Relaxed surfaces of Bi3Te2S (P-3m1)

Miller indices refer to the conventional cell with roughly a = 4.4 Å, c = 24.6 Å. A slab's termination, or an adsorbate's site, needn't be the most stable one. Unless it was free, the lattice is the bulk crystal's, which may come from another functional.

A (0001) slab (6 Bi, 2 S and 4 Te atoms), relaxed in r2SCAN+rVV10:
12
Lattice="4.3175 0 0 -2.1587 3.739 0 0 0 35.9585" pbc="T T F"
S 0 2.493 7.259
Bi 0 0 8.48
Te 2.159 1.246 10.581
Bi 0 2.493 12.633
Te 0 0 14.41
Bi 2.159 1.246 17.128
Bi 0 2.493 18.83
Te 0 0 21.549
Bi 2.159 1.246 23.326
Te 0 2.493 25.377
Bi 0 0 27.479
S 2.159 1.246 28.7
